Relaxed structures from a DFT study of these cases:
- the reaction C2H3O2* + H2 → AcOH + H* at a full inhibitor layer of acetic acid (bound by AcOH + OH* → C2H3O2* + H2O; 6.7 per nm²) on amorphous HfO2 with 6.7 OH per nm²
- H2 adsorbed on a full inhibitor layer of acetic acid (bound by AcOH + OH* → C2H3O2* + H2O; 6.7 per nm²) on amorphous HfO2 with 6.7 OH per nm²

They can include metastable forms and reference structures, such as a clean host or a free molecule. Learned potentials proposed many of the starting structures, and made any amorphous part.

A slab (C16H30Hf28O71), relaxed in r2SCAN+rVV10 with the first 49 atoms held:
145
Lattice="11.0452 0 0 -0.3012 10.8186 0 0 0 32.5" pbc="T T F"
H 3.936 6.808 6
O 4.147 7.473 6.655
H 0.503 1.544 7.021
H 2.618 3.776 7.005
O 1.034 0.885 7.479
O 1.971 3.436 7.627
H 6.892 8.544 7.691
O 1.544 9.102 7.869
O 9.528 8.735 8.066
Hf 3.057 7.979 8.209
H 4.377 10.627 8.22
O 2.018 6.307 8.3
O 4.565 9.685 8.312
O 6.901 8.257 8.61
Hf -0.088 9.996 8.559
O 10.165 4.413 8.75
Hf 2.333 1.742 8.914
O 4.261 1.958 8.916
Hf 1.026 4.792 8.981
H 6.879 6.044 8.958
O 9.872 0.572 9.287
O 6.962 5.309 9.578
O 7.571 2.533 9.751
Hf 8.725 8.243 9.782
O 1.72 0.124 9.932
Hf 5.617 9.168 10.042
O 1.548 3.061 10.13
Hf 8.717 4.309 10.109
O 3.958 7.954 10.117
Hf 5.618 2.347 10.356
O 9.403 6.454 10.389
O 10.53 9.066 10.431
O 5.564 0.263 10.567
Hf 8.797 1.012 10.78
O 7.66 9.826 10.836
O 0.983 5.385 10.872
O 5.046 4.194 10.951
O 6.887 7.56 10.973
O 9.74 2.813 11.216
Hf 6.206 5.764 11.69
O 1.466 8.172 11.661
Hf 0.733 10.249 11.7
Hf -0.152 6.857 11.828
Hf 0.517 3.438 11.92
O 7.726 4.499 11.956
O 4.279 2.079 12.061
O 6.846 1.814 12.203
Hf 3.387 7.977 12.179
O 5.192 9.052 12.168
O 9.962 0.155 12.211
O 0.988 1.481 12.331
O 4.175 6.109 12.337
O 10.296 5.021 12.57
O 2.809 10.176 12.559
Hf 5.178 0.301 12.675
Hf 4.026 3.999 12.701
O 9.401 8.083 12.789
Hf 7.401 8.68 12.772
O 2.132 3.855 13.303
O 6.772 6.819 13.452
O 6.675 10.449 13.514
Hf 7.38 3.124 13.656
O 5.634 4.101 13.75
O 0.41 9.865 13.698
Hf 10.673 1.023 13.921
O 0.445 6.823 13.896
O 10.902 3.083 14.166
O 3.034 8.142 14.221
O 8.745 1.685 14.262
Hf 10.26 5.097 14.536
O 4.279 0.472 14.552
Hf 2.221 10.067 14.65
O 8.265 4.655 14.767
Hf 10.151 8.595 14.901
O 7.932 8.713 14.864
O 1.476 1.113 15.053
Hf 7.882 0.078 15.248
Hf 1.72 3.106 15.202
O 6.504 1.806 15.309
O 3.549 5.596 15.35
O 9.596 10.541 15.293
Hf 7.436 6.645 15.373
O 9.448 6.728 15.403
Hf 1.922 6.827 15.353
O 0.903 4.956 15.672
O 1.048 8.633 15.811
O 3.633 2.971 15.961
O 5.64 7.75 16.014
O 5.729 9.973 16.133
Hf 4.864 1.346 16.303
O 6.271 5.173 16.568
C 5.477 8.824 16.641
O 3.007 10.506 16.696
H 8.351 3.059 16.768
Hf 3.995 4.833 17.055
O 9.674 8.665 17.106
O 0.951 2.772 17.226
C 6.594 4.122 17.232
O 8.103 0.415 17.381
O 2.498 6.62 17.438
O 7.885 7.336 17.382
C 7.994 3.745 17.538
O 5.608 3.388 17.564
H 8.627 4.63 17.57
H 0.671 0.12 17.653
C 2.76 0.245 17.745
C 8.864 8.033 17.815
O 0.357 6.534 18.042
O 6.046 0.911 18.098
H 4.172 8.045 18.128
C 5.008 8.738 18.059
H 1.118 9.452 18.147
O 3.355 1.227 18.218
C 7.26 0.65 18.295
C 1.411 3.325 18.251
O 2.459 4.046 18.251
C 1.178 10.531 18.271
C 1.522 6.665 18.353
H 8.013 3.251 18.505
H 4.773 9.704 18.49
H 5.839 8.278 18.602
O 4.691 5.72 18.81
H 1.336 0.028 19.303
C 8.998 8.095 19.311
H -0.056 2.387 19.492
O 6.752 5.201 19.507
C 0.691 3.175 19.552
H 9.888 8.649 19.598
C 7.728 0.628 19.722
C 5.667 5.74 19.673
H 9.033 7.077 19.7
H 8.109 8.569 19.733
H 8.784 0.384 19.787
H 0.194 4.126 19.764
C 1.97 6.904 19.763
H 2.545 7.83 19.818
H 2.641 6.1 20.065
H 7.528 1.602 20.175
H 6.835 10.718 20.28
H 1.404 2.982 20.352
H 1.105 6.961 20.42
H 4.904 7.456 20.728
C 5.361 6.491 20.949
H 4.637 5.92 21.534
H 6.267 6.622 21.535

A slab (C16H32Hf28O71), relaxed in r2SCAN+rVV10 with the first 49 atoms held:
147
Lattice="11.0452 0 0 -0.3012 10.8186 0 0 0 32.5" pbc="T T F"
H 3.936 6.808 6
O 4.147 7.473 6.655
H 0.503 1.544 7.021
H 2.618 3.776 7.005
O 1.034 0.885 7.479
O 1.971 3.436 7.627
H 6.892 8.544 7.691
O 1.544 9.102 7.869
O 9.528 8.735 8.066
Hf 3.057 7.979 8.209
H 4.377 10.627 8.22
O 2.018 6.307 8.3
O 4.565 9.685 8.312
O 6.901 8.257 8.61
Hf -0.088 9.996 8.559
O 10.165 4.413 8.75
Hf 2.333 1.742 8.914
O 4.261 1.958 8.916
Hf 1.026 4.792 8.981
H 6.879 6.044 8.958
O 9.872 0.572 9.287
O 6.962 5.309 9.578
O 7.571 2.533 9.751
Hf 8.725 8.243 9.782
O 1.72 0.124 9.932
Hf 5.617 9.168 10.042
O 1.548 3.061 10.13
Hf 8.717 4.309 10.109
O 3.958 7.954 10.117
Hf 5.618 2.347 10.356
O 9.403 6.454 10.389
O 10.53 9.066 10.431
O 5.564 0.263 10.567
Hf 8.797 1.012 10.78
O 7.66 9.826 10.836
O 0.983 5.385 10.872
O 5.046 4.194 10.951
O 6.887 7.56 10.973
O 9.74 2.813 11.216
Hf 6.206 5.764 11.69
O 1.466 8.172 11.661
Hf 0.733 10.249 11.7
Hf -0.152 6.857 11.828
Hf 0.517 3.438 11.92
O 7.726 4.499 11.956
O 4.279 2.079 12.061
O 6.846 1.814 12.203
Hf 3.387 7.977 12.179
O 5.192 9.052 12.168
O 9.949 0.159 12.222
O 0.977 1.48 12.331
O 4.174 6.106 12.339
O 10.303 5.023 12.573
O 2.797 10.166 12.55
Hf 5.192 0.299 12.653
Hf 4.021 4.001 12.699
O 9.4 8.082 12.787
Hf 7.408 8.68 12.772
O 2.134 3.837 13.317
O 6.769 6.819 13.444
O 6.683 10.453 13.51
Hf 7.382 3.123 13.653
O 0.401 9.869 13.707
O 5.626 4.087 13.753
Hf 10.667 1.024 13.933
O 0.44 6.838 13.911
O 10.898 3.084 14.18
O 3.039 8.136 14.227
O 8.736 1.681 14.286
O 4.252 0.468 14.498
Hf 10.253 5.102 14.539
Hf 2.213 10.083 14.665
O 8.257 4.652 14.761
Hf 10.152 8.594 14.92
O 7.927 8.717 14.861
O 1.474 1.122 15.055
Hf 1.712 3.121 15.231
Hf 7.873 0.059 15.259
O 6.477 1.799 15.257
O 9.588 10.542 15.316
O 3.507 5.51 15.367
Hf 7.419 6.63 15.368
O 9.431 6.728 15.397
Hf 1.932 6.827 15.362
O 0.881 4.968 15.68
O 1.073 8.657 15.832
O 5.612 7.729 15.977
O 3.598 2.911 16.083
O 5.676 9.951 16.068
Hf 4.847 1.313 16.202
O 6.262 5.17 16.558
C 5.424 8.805 16.59
H 3.054 10.652 16.57
H 8.363 3.081 16.768
Hf 3.986 4.818 17.108
O 9.63 8.636 17.097
O 0.926 2.825 17.245
C 6.603 4.138 17.248
O 7.914 0.431 17.413
O 2.539 6.64 17.429
O 7.836 7.322 17.364
H 0.583 0.397 17.533
C 8.009 3.769 17.538
O 5.631 3.405 17.608
H 8.641 4.656 17.558
C 8.821 8.004 17.808
H 2.871 0.103 18.03
O 5.816 0.87 18.046
O 0.394 6.613 18.004
C 4.941 8.742 18.001
H 4.281 7.893 18.137
H 0.516 9.609 18.166
C 7.038 0.661 18.298
C 1.32 3.444 18.265
O 2.43 4.076 18.299
C 1.553 6.754 18.334
H 4.491 9.665 18.348
H 8.045 3.281 18.508
C 0.272 10.634 18.457
H 5.842 8.539 18.595
O 4.703 5.722 18.829
H 10.318 10.653 18.88
O 2.841 0.422 18.963
C 8.944 8.06 19.304
C 1.571 0.347 19.433
H 10.762 2.702 19.464
C 0.458 3.496 19.479
H -0.048 4.467 19.461
O 6.788 5.256 19.483
H 9.941 8.367 19.603
C 7.444 0.708 19.737
C 5.697 5.77 19.678
C 1.987 7.082 19.726
H 8.683 7.089 19.723
H 2.478 8.059 19.732
H 8.221 8.788 19.685
H 8.513 0.559 19.861
H 2.725 6.352 20.056
H 7.139 1.669 20.154
H 6.586 10.765 20.288
H 1.061 3.433 20.382
H 1.127 7.101 20.391
O 1.333 0.693 20.563
H 4.938 7.482 20.734
C 5.396 6.516 20.953
H 4.672 5.945 21.539
H 6.303 6.648 21.537

A slab (C14H28Hf28O69), relaxed in r2SCAN+rVV10 with the first 49 atoms held:
139
Lattice="11.0452 0 0 -0.3012 10.8186 0 0 0 32.5" pbc="T T F"
H 3.936 6.808 6
O 4.147 7.473 6.655
H 0.503 1.544 7.021
H 2.618 3.776 7.005
O 1.034 0.885 7.479
O 1.971 3.436 7.627
H 6.892 8.544 7.691
O 1.544 9.102 7.869
O 9.528 8.735 8.066
Hf 3.057 7.979 8.209
H 4.377 10.627 8.22
O 2.018 6.307 8.3
O 4.565 9.685 8.312
O 6.901 8.257 8.61
Hf -0.088 9.996 8.559
O 10.165 4.413 8.75
Hf 2.333 1.742 8.914
O 4.261 1.958 8.916
Hf 1.026 4.792 8.981
H 6.879 6.044 8.958
O 9.872 0.572 9.287
O 6.962 5.309 9.578
O 7.571 2.533 9.751
Hf 8.725 8.243 9.782
O 1.72 0.124 9.932
Hf 5.617 9.168 10.042
O 1.548 3.061 10.13
Hf 8.717 4.309 10.109
O 3.958 7.954 10.117
Hf 5.618 2.347 10.356
O 9.403 6.454 10.389
O 10.53 9.066 10.431
O 5.564 0.263 10.567
Hf 8.797 1.012 10.78
O 7.66 9.826 10.836
O 0.983 5.385 10.872
O 5.046 4.194 10.951
O 6.887 7.56 10.973
O 9.74 2.813 11.216
Hf 6.206 5.764 11.69
O 1.466 8.172 11.661
Hf 0.733 10.249 11.7
Hf -0.152 6.857 11.828
Hf 0.517 3.438 11.92
O 7.726 4.499 11.956
O 4.279 2.079 12.061
O 6.846 1.814 12.203
Hf 3.387 7.977 12.179
O 5.192 9.052 12.168
O 9.945 0.156 12.222
O 0.972 1.481 12.327
O 4.176 6.106 12.341
O 2.795 10.165 12.545
Hf 5.19 0.296 12.647
O 10.3 5.023 12.573
Hf 4.022 3.999 12.697
O 9.402 8.079 12.791
Hf 7.412 8.676 12.773
O 2.135 3.841 13.315
O 6.773 6.817 13.45
O 6.684 10.45 13.508
Hf 7.38 3.125 13.653
O 0.399 9.867 13.712
O 5.623 4.086 13.757
Hf 10.66 1.021 13.93
O 0.449 6.828 13.907
O 10.892 3.084 14.174
O 3.042 8.143 14.23
O 8.731 1.687 14.29
O 4.245 0.479 14.476
Hf 10.255 5.104 14.539
Hf 2.214 10.088 14.679
O 8.258 4.658 14.765
Hf 10.158 8.604 14.932
O 7.926 8.712 14.868
O 1.469 1.124 15.033
Hf 1.703 3.111 15.217
Hf 7.859 0.064 15.256
O 6.469 1.787 15.257
O 9.573 10.545 15.313
O 3.533 5.549 15.375
Hf 7.43 6.642 15.376
O 9.443 6.733 15.41
Hf 1.93 6.829 15.358
O 0.886 4.956 15.677
O 1.073 8.64 15.838
O 5.618 7.717 15.997
O 3.6 2.932 16.06
O 5.656 9.944 16.055
Hf 4.815 1.307 16.187
O 6.266 5.172 16.573
C 5.381 8.804 16.572
H 3.039 10.694 16.551
H 8.371 3.088 16.767
Hf 3.991 4.82 17.096
O 9.661 8.665 17.114
O 0.97 2.791 17.251
C 6.605 4.131 17.251
O 7.854 0.426 17.42
O 2.455 6.554 17.447
O 7.854 7.355 17.379
C 8.013 3.767 17.544
O 5.635 3.397 17.611
H 8.641 4.657 17.572
C 8.835 8.048 17.818
C 4.798 8.765 17.948
O 5.751 0.845 18.062
O 0.319 6.457 18.083
H 4.227 7.856 18.096
H 4.214 9.648 18.178
C 6.976 0.637 18.303
C 1.411 3.322 18.295
O 2.504 3.981 18.348
C 1.483 6.63 18.371
H 8.047 3.268 18.507
H 5.664 8.721 18.62
O 4.711 5.746 18.815
C 8.951 8.13 19.314
H -0.024 2.334 19.527
O 6.768 5.234 19.532
C 0.611 3.216 19.554
H -0.026 4.104 19.599
H 9.839 8.685 19.602
C 7.394 0.663 19.742
C 5.699 5.808 19.667
H 8.978 7.117 19.716
H 2.416 7.945 19.749
H 8.056 8.611 19.718
H 8.451 0.438 19.849
C 1.948 6.958 19.756
H 7.17 1.652 20.148
H 2.712 6.244 20.062
H 6.491 10.768 20.307
H 1.258 3.215 20.428
H 1.104 6.955 20.441
H 4.897 7.567 20.627
C 5.415 6.645 20.893
H 6.339 6.86 21.424
H 4.751 6.084 21.556
